Relaxed crystal structures

Y2Zn4HfO4S5 (P-4m2), relaxed in r2SCAN:
{"group": "P-4m2", "cell": {"a": 3.712, "c": 19.381}, "sites": [["Hf", "1a", 0, 0, 0], ["O", "2g", 0, 0.5, 0.0655], ["O", "2g", 0, 0.5, 0.9378], ["Y", "2f", 0.5, 0.5, 0.1249], ["S", "2e", 0, 0, 0.2097], ["Zn", "2g", 0, 0.5, 0.2853], ["S", "2f", 0.5, 0.5, 0.3568], ["Zn", "2g", 0, 0.5, 0.5717], ["S", "1d", 0, 0, 0.5]]}

Y2Zn4ThO4S5 (P-4m2), relaxed in r2SCAN:
{"group": "P-4m2", "cell": {"a": 3.844, "c": 19.223}, "sites": [["Th", "1a", 0, 0, 0], ["O", "2g", 0, 0.5, 0.0751], ["O", "2g", 0, 0.5, 0.9271], ["Y", "2f", 0.5, 0.5, 0.1333], ["S", "2e", 0, 0, 0.2183], ["Zn", "2g", 0, 0.5, 0.2922], ["S", "2f", 0.5, 0.5, 0.3613], ["Zn", "2g", 0, 0.5, 0.5695], ["S", "1d", 0, 0, 0.5]]}

La2Zn4ThO4S5 (P-4m2), relaxed in r2SCAN:
{"group": "P-4m2", "cell": {"a": 3.931, "c": 19.284}, "sites": [["Th", "1a", 0, 0, 0], ["O", "2g", 0, 0.5, 0.0736], ["O", "2g", 0, 0.5, 0.9282], ["La", "2f", 0.5, 0.5, 0.1398], ["S", "2e", 0, 0, 0.2274], ["Zn", "2g", 0, 0.5, 0.2989], ["S", "2f", 0.5, 0.5, 0.3656], ["Zn", "2g", 0, 0.5, 0.5673], ["S", "1d", 0, 0, 0.5]]}

Lu2Zn4ThO4S5 (I-4m2), relaxed in r2SCAN:
{"group": "I-4m2", "cell": {"a": 3.893, "c": 38.72}, "sites": [["Lu", "4e", 0, 0, 0.4357], ["Zn", "4e", 0, 0, 0.1484], ["Zn", "4e", 0, 0, 0.2839], ["Th", "2a", 0, 0, 0], ["O", "4f", 0, 0.5, 0.0331], ["O", "4f", 0, 0.5, 0.5404], ["S", "2c", 0, 0.5, 0.25], ["S", "4f", 0, 0.5, 0.114], ["S", "4f", 0, 0.5, 0.6822]]}

La2Zn4ThO4S5 (I-4m2), relaxed in r2SCAN:
{"group": "I-4m2", "cell": {"a": 4, "c": 39.544}, "sites": [["La", "4e", 0, 0, 0.4326], ["Zn", "4e", 0, 0, 0.1541], ["Zn", "4e", 0, 0, 0.282], ["Th", "2a", 0, 0, 0], ["O", "4f", 0, 0.5, 0.0327], ["O", "4f", 0, 0.5, 0.5379], ["S", "2c", 0, 0.5, 0.25], ["S", "4f", 0, 0.5, 0.1216], ["S", "4f", 0, 0.5, 0.6861]]}

Lu2Zn4HfO4S5 (I-4m2), relaxed in r2SCAN:
{"group": "I-4m2", "cell": {"a": 3.757, "c": 39.219}, "sites": [["Lu", "4e", 0, 0, 0.4396], ["Zn", "4e", 0, 0, 0.1452], ["Zn", "4e", 0, 0, 0.2849], ["Hf", "2a", 0, 0, 0], ["O", "4f", 0, 0.5, 0.0271], ["O", "4f", 0, 0.5, 0.5365], ["S", "2c", 0, 0.5, 0.25], ["S", "4f", 0, 0.5, 0.11], ["S", "4f", 0, 0.5, 0.6801]]}

Lu2Zn6Th2O6S7 (P-4m2), relaxed in r2SCAN:
{"group": "P-4m2", "cell": {"a": 3.899, "c": 27.428}, "sites": [["O", "1a", 0, 0, 0], ["O", "1b", 0.5, 0.5, 0], ["Th", "2g", 0, 0.5, 0.0517], ["O", "2e", 0, 0, 0.1], ["O", "2f", 0.5, 0.5, 0.1068], ["Lu", "2g", 0, 0.5, 0.8579], ["S", "2e", 0, 0, 0.2128], ["Zn", "2g", 0, 0.5, 0.2613], ["S", "2f", 0.5, 0.5, 0.3089], ["Zn", "2g", 0, 0.5, 0.6434], ["S", "2e", 0, 0, 0.4044], ["Zn", "2g", 0, 0.5, 0.4522], ["S", "1c", 0.5, 0.5, 0.5]]}

Y2Zn6Th2O6S7 (P-4m2), relaxed in r2SCAN:
{"group": "P-4m2", "cell": {"a": 3.919, "c": 27.503}, "sites": [["O", "1a", 0, 0, 0], ["O", "1b", 0.5, 0.5, 0], ["Th", "2g", 0, 0.5, 0.0514], ["O", "2e", 0, 0, 0.0997], ["O", "2f", 0.5, 0.5, 0.1057], ["Y", "2g", 0, 0.5, 0.8573], ["S", "2e", 0, 0, 0.2155], ["Zn", "2g", 0, 0.5, 0.2635], ["S", "2f", 0.5, 0.5, 0.3107], ["Zn", "2g", 0, 0.5, 0.642], ["S", "2e", 0, 0, 0.4054], ["Zn", "2g", 0, 0.5, 0.4527], ["S", "1c", 0.5, 0.5, 0.5]]}

Lu2Zn4HfO4S5 (C222), relaxed in r2SCAN:
{"group": "C222", "cell": {"a": 38.915, "b": 5.368, "c": 5.367}, "sites": [["Hf", "2a", 0, 0, 0], ["Hf", "2c", 0.5, 0, 0.5], ["Lu", "4e", 0.4398, 0, 0], ["Lu", "4f", 0.9398, 0, 0.5], ["Zn", "4e", 0.1454, 0, 0], ["Zn", "4f", 0.6457, 0, 0.5], ["Zn", "4e", 0.2848, 0, 0], ["Zn", "4f", 0.7849, 0, 0.5], ["S", "4k", 0.25, 0.25, 0.2501], ["S", "8l", 0.1103, 0.2506, 0.2507], ["S", "8l", 0.6803, 0.2503, 0.2497], ["O", "8l", 0.0293, 0.2821, 0.2822], ["O", "8l", 0.0362, 0.2062, 0.7939]]}

Lu2Zn6Th2O6S7 (P3m1), relaxed in r2SCAN:
{"group": "P3m1", "cell": {"a": 3.848, "c": 31.92}, "sites": [["S", "1a", 0, 0, 0], ["Lu", "1b", "1/3", "2/3", 0.0477], ["O", "1c", "2/3", "1/3", 0.072], ["O", "1b", "1/3", "2/3", 0.1216], ["Th", "1c", "2/3", "1/3", 0.1431], ["O", "1a", 0, 0, 0.1759], ["O", "1c", "2/3", "1/3", 0.2277], ["Th", "1a", 0, 0, 0.2484], ["O", "1b", "1/3", "2/3", 0.2802], ["O", "1a", 0, 0, 0.3367], ["Lu", "1b", "1/3", "2/3", 0.3458], ["S", "1c", "2/3", "1/3", 0.4133], ["Zn", "1a", 0, 0, 0.4423], ["S", "1a", 0, 0, 0.5135], ["Zn", "1b", "1/3", "2/3", 0.5393], ["S", "1b", "1/3", "2/3", 0.6108], ["Zn", "1c", "2/3", "1/3", 0.6367], ["S", "1c", "2/3", "1/3", 0.7082], ["Zn", "1a", 0, 0, 0.7341], ["S", "1a", 0, 0, 0.8055], ["Zn", "1b", "1/3", "2/3", 0.8316], ["S", "1b", "1/3", "2/3", 0.9031], ["Zn", "1a", 0, 0, 0.9289]]}

Lu2Zn6Th2O6S7 (Amm2), relaxed in r2SCAN:
{"group": "Amm2", "cell": {"a": 3.91, "b": 3.841, "c": 54.632}, "sites": [["S", "2a", 0, 0, 0.8928], ["Lu", "2a", 0, 0, 0.4287], ["O", "2a", 0, 0, 0.9502], ["O", "2b", 0.5, 0, 0.4458], ["Th", "2b", 0.5, 0, 0.9742], ["O", "2a", 0, 0, 0.001], ["O", "2b", 0.5, 0, 0.4993], ["Th", "2a", 0, 0, 0.5264], ["O", "2a", 0, 0, 0.0528], ["O", "2b", 0.5, 0, 0.5514], ["Lu", "2b", 0.5, 0, 0.0721], ["S", "2a", 0, 0, 0.6011], ["Zn", "2a", 0, 0, 0.1273], ["S", "2b", 0.5, 0, 0.1509], ["Zn", "2b", 0.5, 0, 0.6755], ["S", "2a", 0, 0, 0.6992], ["Zn", "2a", 0, 0, 0.2238], ["S", "2b", 0.5, 0, 0.2475], ["Zn", "2b", 0.5, 0, 0.7722], ["S", "2a", 0, 0, 0.7959], ["Zn", "2a", 0, 0, 0.3205], ["S", "2b", 0.5, 0, 0.3442], ["Zn", "2b", 0.5, 0, 0.8688]]}
